Relaxed crystal structures

AgMoF8 (I-4m2), relaxed in r2SCAN+U:
{"group": "I-4m2", "cell": {"a": 6.53, "c": 6.36}, "sites": [["Ag", "2a", 0, 0, 0], ["Mo", "2c", 0, 0.5, 0.25], ["F", "8i", 0.2284, 0, 0.6646], ["F", "8i", 0.3232, 0, 0.0154]]}

AgMoF8 (I-4m2), relaxed in HSE06:
{"group": "I-4m2", "cell": {"a": 6.528, "c": 6.835}, "sites": [["Ag", "2a", 0, 0, 0], ["Mo", "2c", 0, 0.5, 0.25], ["F", "8i", 0.2317, 0, 0.6701], ["F", "8i", 0.3221, 0, -0.0038]]}

AuMoF8 (I-4m2), relaxed in r2SCAN+U:
{"group": "I-4m2", "cell": {"a": 6.58, "c": 6.799}, "sites": [["Au", "2a", 0, 0, 0], ["Mo", "2c", 0, 0.5, 0.25], ["F", "8i", 0.2331, 0, 0.6677], ["F", "8i", 0.3213, 0, 0.0013]]}

LuMoF5 (P4/m), relaxed in r2SCAN+U:
{"group": "P4/m", "cell": {"a": 5.915, "c": 4.248}, "sites": [["Mo", "1a", 0, 0, 0], ["Lu", "1c", 0.5, 0.5, 0], ["F", "1d", 0.5, 0.5, 0.5], ["F", "4j", 0.278, 0.2171, 0]]}

TlMoF8 (I-4m2), relaxed in r2SCAN+U:
{"group": "I-4m2", "cell": {"a": 6.606, "c": 5.641}, "sites": [["Tl", "2a", 0, 0, 0], ["Mo", "2c", 0, 0.5, 0.25], ["F", "8i", 0.212, 0, 0.6621], ["F", "8i", 0.3283, 0, 0.0484]]}

CuMoF8 (I-4m2), relaxed in r2SCAN+U:
{"group": "I-4m2", "cell": {"a": 6.17, "c": 6.416}, "sites": [["Cu", "2a", 0, 0, 0], ["Mo", "2c", 0, 0.5, 0.25], ["F", "8i", 0.2144, 0, 0.6651], ["F", "8i", 0.3092, 0, 0.0141]]}
